Relaxed surfaces of LiCo14Ni6 (P-3m1)

Miller indices refer to the conventional cell with roughly a = 2.5 Å, c = 42.4 Å. A slab's termination, or an adsorbate's site, needn't be the most stable one. Unless it was free, the lattice is the bulk crystal's, which may come from another functional.

A (0001) slab (28 Co, 2 Li and 12 Ni atoms, net moment 58.4 μB), relaxed in r2SCAN:
42
Lattice="2.4729 0 0 0 4.2832 0 0 0 56.6041" pbc="T T F"
Li 0 4.036 7.188
Co 0 1.453 9.201
Co 1.236 3.568 9.311
Co 1.236 0.731 11.198
Co 0 2.856 11.216
Ni 0 1.432 13.246
Ni 1.236 3.579 13.241
Co 1.236 0.72 15.277
Co 0 2.862 15.275
Co 0 1.434 17.234
Co 1.236 3.575 17.234
Ni 1.236 0.719 19.267
Ni 0 2.86 19.267
Co 0 1.432 21.3
Co 1.236 3.573 21.3
Co 1.236 0.717 23.258
Co 0 2.859 23.258
Ni 0 1.43 25.291
Ni 1.236 3.571 25.291
Co 1.236 0.715 27.323
Co 0 2.856 27.323
Co 0 1.427 29.281
Co 1.236 3.569 29.281
Ni 1.236 0.712 31.314
Ni 0 2.853 31.313
Co 0 1.425 33.346
Co 1.236 3.566 33.346
Co 1.236 0.71 35.305
Co 0 2.852 35.304
Ni 0 1.423 37.337
Ni 1.236 3.565 37.337
Co 1.236 0.708 39.37
Co 0 2.85 39.37
Co 0 1.421 41.327
Co 1.236 3.563 41.329
Ni 1.236 0.709 43.358
Ni 0 2.845 43.363
Co 0 1.411 45.406
Co 1.236 3.569 45.388
Co 0 2.857 47.293
Co 1.236 0.689 47.403
Li 1.236 2.389 49.416

A (10-10) slab (70 Co, 5 Li and 30 Ni atoms, net moment 149.8 μB), relaxed in r2SCAN with the first 32 atoms held:
105
Lattice="2.4729 0 0 0 42.5441 0 0 0 24.0542" pbc="T T F"
Co 1.236 4.179 10.599
Co 1.236 8.249 10.599
Ni 1.236 12.238 10.599
Co 1.236 16.228 10.599
Co 1.236 20.293 10.599
Ni 1.236 24.283 10.599
Co 1.236 28.273 10.599
Co 1.236 32.339 10.599
Ni 1.236 36.327 10.599
Co 1.236 40.32 10.599
Li 0 0 11.313
Co 1.236 2.224 12.027
Ni 1.236 6.217 12.027
Co 1.236 10.205 12.027
Co 1.236 14.271 12.027
Ni 1.236 18.261 12.027
Co 1.236 22.251 12.027
Co 1.236 26.316 12.027
Ni 1.236 30.306 12.027
Co 1.236 34.295 12.027
Co 1.236 38.365 12.027
Co 0 4.179 12.741
Co 0 8.249 12.741
Ni 0 12.238 12.741
Co 0 16.228 12.741
Co 0 20.293 12.741
Ni 0 24.283 12.741
Co 0 28.273 12.741
Co 0 32.339 12.741
Ni 0 36.327 12.741
Co 0 40.32 12.741
Li 1.236 0 13.455
Li 0 42.241 6.702
Co 1.236 2.218 7.845
Co 1.236 10.236 7.825
Co 1.236 14.243 7.824
Co 1.236 22.28 7.824
Co 1.236 26.288 7.824
Co 1.236 34.321 7.824
Co 1.236 38.337 7.809
Ni 1.236 6.216 7.88
Ni 1.236 18.261 7.871
Ni 1.236 30.304 7.87
Co 0 4.194 8.447
Co 0 8.24 8.449
Co 0 16.238 8.448
Co 0 20.284 8.448
Co 0 28.283 8.448
Co 0 32.327 8.448
Ni 0 12.24 8.45
Ni 0 24.284 8.451
Ni 0 36.327 8.451
Co 0 40.274 8.488
Li 1.236 0.001 9.028
Co 0 2.228 9.892
Ni 0 6.217 9.93
Co 0 10.206 9.875
Co 0 14.273 9.876
Ni 0 18.261 9.925
Co 0 22.249 9.876
Co 0 26.318 9.876
Ni 0 30.306 9.925
Co 0 34.292 9.874
Co 0 38.347 9.891
Co 0 2.237 14.165
Ni 0 6.254 14.162
Co 0 10.217 14.171
Co 0 14.283 14.174
Ni 0 18.263 14.169
Co 0 22.244 14.174
Co 0 26.316 14.174
Ni 0 30.293 14.167
Co 0 34.266 14.172
Co 0 38.353 14.17
Ni 1.236 12.252 14.844
Ni 1.236 24.279 14.844
Ni 1.236 36.287 14.832
Co 1.236 4.246 14.859
Co 1.236 8.281 14.898
Co 1.236 16.235 14.895
Co 1.236 20.292 14.895
Co 1.236 28.263 14.895
Co 1.236 32.31 14.895
Co 1.236 40.313 14.886
Li 0 0.005 16.09
Co 1.236 2.363 16.212
Ni 1.236 6.27 16.309
Co 1.236 10.244 16.323
Co 1.236 14.275 16.323
Ni 1.236 18.265 16.319
Co 1.236 22.257 16.323
Co 1.236 26.296 16.323
Ni 1.236 30.281 16.319
Co 1.236 34.251 16.318
Co 1.236 38.231 16.301
Co 0 4.285 16.944
Ni 0 12.26 16.903
Co 0 16.265 16.95
Co 0 20.265 16.949
Ni 0 24.276 16.901
Ni 0 36.242 16.907
Co 0 40.127 16.898
Co 0 8.262 16.954
Co 0 28.283 16.951
Co 0 32.272 16.955

A (10-12) slab (70 Co, 5 Li and 30 Ni atoms, net moment 150 μB), relaxed in r2SCAN with the first 45 atoms held:
105
Lattice="2.4729 0 0 0 42.7592 0 0 0 25.9031" pbc="T T F"
Ni 0 17.883 10.767
Co 0 32.033 10.757
Ni 1.236 11.819 10.874
Co 0 21.853 11.167
Ni 0 36.001 11.156
Co 1.236 1.712 11.292
Co 1.236 15.789 11.274
Co 0 25.898 11.574
Co 0 39.974 11.556
Ni 1.236 5.685 11.692
Co 1.236 19.834 11.681
Ni 0 29.867 11.974
Co 1.236 9.653 12.091
Ni 1.236 23.804 12.081
Co 0 3.586 12.198
Co 0 33.837 12.373
Co 1.236 13.699 12.498
Co 1.236 27.773 12.481
Li 1.236 42.116 12.49
Co 0 7.636 12.606
Co 0 37.886 12.781
Ni 1.236 17.668 12.898
Co 1.236 31.819 12.888
Ni 0 11.605 13.005
Co 1.236 21.638 13.298
Ni 1.236 35.787 13.287
Co 0 1.498 13.423
Co 0 15.574 13.405
Co 1.236 25.683 13.705
Co 1.236 39.76 13.687
Ni 0 5.471 13.823
Co 0 19.619 13.812
Ni 1.236 29.653 14.105
Co 0 9.439 14.222
Ni 0 23.589 14.212
Co 1.236 3.371 14.329
Co 1.236 33.622 14.504
Co 0 13.484 14.629
Co 0 27.559 14.611
Li 0 41.901 14.62
Co 1.236 7.421 14.736
Co 1.236 37.671 14.912
Ni 0 17.454 15.029
Co 0 31.604 15.019
Ni 1.236 11.39 15.136
Co 1.236 2.184 7.167
Ni 1.236 6.126 7.568
Li 1.236 42.338 7.754
Co 0 4.068 7.936
Co 1.236 10.117 7.907
Co 0 34.26 8.196
Co 0 8.073 8.331
Co 1.236 14.097 8.312
Co 0 38.275 8.583
Ni 0 12.043 8.736
Ni 1.236 18.092 8.727
Co 1.236 32.208 8.698
Ni 1.236 36.207 9.021
Co 0 1.883 9.148
Co 0 16.019 9.126
Co 1.236 22.089 9.126
Co 1.236 40.136 9.449
Co 0 20.043 9.535
Co 1.236 26.077 9.53
Ni 0 5.9 9.612
Co 0 9.877 9.946
Ni 0 24.019 9.947
Ni 1.236 30.081 9.874
Co 1.236 3.783 10.053
Co 1.236 34.045 10.237
Li 0 42.342 10.187
Co 0 28.006 10.332
Co 0 13.92 10.357
Co 1.236 7.86 10.469
Co 1.236 38.08 10.654
Co 0 21.42 15.436
Ni 0 35.566 15.368
Co 1.236 1.316 15.519
Co 1.236 15.355 15.547
Co 0 25.474 15.84
Co 0 39.587 15.809
Ni 1.236 5.245 15.956
Co 1.236 19.404 15.956
Ni 0 29.446 16.209
Ni 1.236 23.383 16.305
Co 0 3.175 16.397
Co 1.236 9.229 16.369
Co 0 33.393 16.651
Co 0 7.18 16.774
Co 1.236 13.256 16.778
Co 1.236 27.34 16.763
Co 0 37.4 17.034
Co 1.236 31.344 17.115
Li 1.236 41.866 17.11
Ni 0 11.182 17.175
Ni 1.236 17.238 17.167
Ni 1.236 35.34 17.41
Co 0 15.181 17.591
Co 1.236 21.22 17.576
Co 1.236 39.28 17.79
Co 0 19.17 17.993
Co 1.236 25.254 17.98
Ni 0 23.18 18.346
Ni 1.236 29.199 18.286
Co 0 27.177 18.817

A (10-14) slab (70 Co, 5 Li and 30 Ni atoms, net moment 149.9 μB), relaxed in r2SCAN with the first 45 atoms held:
105
Lattice="2.4729 0 0 0 43.398 0 0 0 26.2003" pbc="T T F"
Co 1.236 7.382 11.019
Co 1.236 21.672 10.983
Co 0 40.091 11.051
Co 1.236 1.194 11.229
Co 0 19.612 11.297
Co 0 33.902 11.261
Co 0 13.427 11.508
Co 1.236 31.844 11.575
Ni 1.236 11.293 11.806
Co 1.236 25.658 11.786
Ni 1.236 5.108 12.017
Ni 0 23.524 12.084
Co 0 37.892 12.065
Li 1.236 42.13 12.19
Co 0 2.97 12.315
Ni 0 17.338 12.295
Ni 1.236 35.753 12.362
Co 1.236 15.204 12.594
Ni 1.236 29.569 12.573
Co 1.236 9.018 12.804
Co 0 27.435 12.872
Co 0 6.959 13.118
Co 0 21.249 13.083
Co 1.236 39.668 13.15
Co 0 0.771 13.328
Co 1.236 19.189 13.396
Co 1.236 33.479 13.361
Co 1.236 13.004 13.607
Co 0 31.421 13.674
Ni 0 10.87 13.906
Co 0 25.235 13.885
Ni 0 4.685 14.117
Ni 1.236 23.101 14.184
Co 1.236 37.469 14.164
Li 0 41.707 14.289
Co 1.236 2.547 14.414
Ni 1.236 16.915 14.395
Ni 0 35.331 14.462
Co 0 14.781 14.693
Ni 0 29.146 14.673
Co 0 8.595 14.904
Co 1.236 27.012 14.971
Co 1.236 6.537 15.218
Co 1.236 20.827 15.182
Co 0 39.245 15.25
Co 1.236 2.064 7.17
Co 0 14.223 7.361
Li 1.236 42.814 7.495
Ni 1.236 12.159 7.687
Co 0 38.681 7.909
Ni 1.236 5.947 7.956
Co 0 3.862 8.119
Ni 0 18.153 8.221
Ni 1.236 36.606 8.244
Co 1.236 16.053 8.382
Co 1.236 9.906 8.633
Co 0 7.811 8.899
Co 0 22.103 8.975
Co 1.236 40.444 8.961
Co 0 1.567 9.112
Co 1.236 20.024 9.188
Co 1.236 34.37 9.198
Co 1.236 13.856 9.388
Co 0 32.193 9.539
Ni 0 11.705 9.728
Co 0 26.034 9.768
Li 0 42.572 9.917
Ni 0 5.524 9.967
Ni 1.236 23.945 9.981
Co 1.236 38.295 9.96
Co 1.236 3.373 10.198
Ni 1.236 17.748 10.233
Ni 0 36.158 10.286
Co 0 15.622 10.49
Ni 0 29.982 10.508
Co 0 9.439 10.684
Co 1.236 27.873 10.756
Co 1.236 0.381 15.396
Co 0 18.767 15.506
Co 0 33.062 15.46
Co 0 12.56 15.723
Co 1.236 31.002 15.8
Ni 1.236 10.449 15.975
Co 1.236 24.815 15.989
Ni 1.236 4.256 16.218
Ni 0 22.69 16.246
Co 0 36.988 16.268
Co 0 2.15 16.451
Ni 0 16.492 16.5
Ni 1.236 34.896 16.533
Co 1.236 14.402 16.709
Ni 1.236 28.728 16.752
Li 1.236 41.422 16.765
Co 1.236 8.209 16.933
Co 0 26.579 17.09
Co 0 6.114 17.227
Co 1.236 38.784 17.202
Co 0 20.412 17.294
Co 1.236 18.333 17.511
Co 1.236 32.695 17.506
Co 0 30.518 17.846
Co 0 24.382 18.096
Ni 1.236 22.284 18.259
Ni 0 28.276 18.795
Co 1.236 26.212 19.118

A (10-16) slab (70 Co, 5 Li and 30 Ni atoms, net moment 149.5 μB), relaxed in r2SCAN with the first 40 atoms held:
105
Lattice="2.4729 0 0 0 44.4423 0 0 0 24.1494" pbc="T T F"
Li 1.236 41.346 10.164
Co 0 24.367 10.256
Ni 1.236 22.214 10.351
Co 1.236 32.624 10.512
Ni 1.236 3.268 10.595
Co 0 30.545 10.63
Co 0 1.111 10.689
Co 0 11.597 10.873
Co 1.236 38.805 10.888
Ni 1.236 9.445 10.969
Co 1.236 19.856 11.13
Co 0 17.775 11.248
Ni 0 28.186 11.409
Co 1.236 26.034 11.505
Co 0 43.269 11.49
Co 1.236 7.086 11.748
Co 1.236 36.52 11.689
Ni 0 34.363 11.783
Co 0 5.007 11.866
Ni 0 15.417 12.027
Co 1.236 13.264 12.122
Li 0 40.727 12.214
Co 1.236 23.747 12.306
Ni 0 21.595 12.401
Ni 0 2.649 12.645
Co 0 32.005 12.563
Co 1.236 0.492 12.739
Co 1.236 29.926 12.68
Co 1.236 10.978 12.923
Co 0 38.185 12.938
Ni 0 8.826 13.019
Co 0 19.236 13.18
Co 1.236 17.156 13.298
Ni 1.236 27.567 13.459
Co 1.236 42.649 13.54
Co 0 25.414 13.555
Co 0 35.901 13.739
Co 0 6.467 13.798
Ni 1.236 33.744 13.834
Co 1.236 4.388 13.916
Co 1.236 21.073 7.119
Co 0 18.955 7.22
Co 1.236 27.26 7.486
Ni 0 29.385 7.461
Co 0 0.077 7.551
Co 1.236 37.702 7.634
Co 1.236 8.316 7.736
Li 0 41.849 7.728
Co 0 6.207 7.835
Ni 0 35.601 7.767
Ni 0 16.638 7.987
Co 1.236 14.506 8.091
Co 1.236 24.957 8.19
Ni 0 22.833 8.296
Co 0 33.267 8.496
Co 1.236 1.782 8.646
Ni 0 3.893 8.575
Co 1.236 31.173 8.56
Co 1.236 12.196 8.811
Ni 0 10.071 8.914
Co 0 39.358 8.858
Co 0 20.468 9.078
Co 1.236 18.388 9.205
Ni 1.236 28.79 9.408
Co 1.236 43.843 9.438
Co 0 26.637 9.454
Co 0 37.115 9.635
Co 0 7.701 9.694
Co 1.236 5.62 9.824
Ni 1.236 34.955 9.754
Ni 1.236 16.033 9.987
Co 0 13.88 10.063
Ni 1.236 14.81 14.066
Co 0 12.653 14.196
Ni 1.236 20.99 14.402
Co 0 23.142 14.356
Li 1.236 40.066 14.434
Co 1.236 31.393 14.604
Ni 1.236 2.056 14.672
Co 0 29.312 14.733
Co 0 44.338 14.795
Ni 1.236 8.222 15.022
Co 0 10.373 14.975
Co 1.236 37.597 15.005
Co 0 16.497 15.31
Co 1.236 18.604 15.251
Ni 0 26.944 15.513
Co 1.236 24.821 15.62
Co 0 42.101 15.587
Co 1.236 35.23 15.784
Co 0 3.745 15.932
Co 1.236 5.836 15.868
Ni 0 33.12 15.854
Ni 0 14.164 16.062
Co 1.236 12.043 16.247
Ni 0 20.392 16.347
Co 1.236 22.519 16.324
Co 0 30.807 16.594
Ni 0 1.415 16.66
Co 1.236 28.699 16.692
Li 0 39.601 16.823
Co 1.236 43.76 16.801
Co 1.236 9.747 16.944
Co 0 36.931 16.895
Ni 0 7.62 16.967
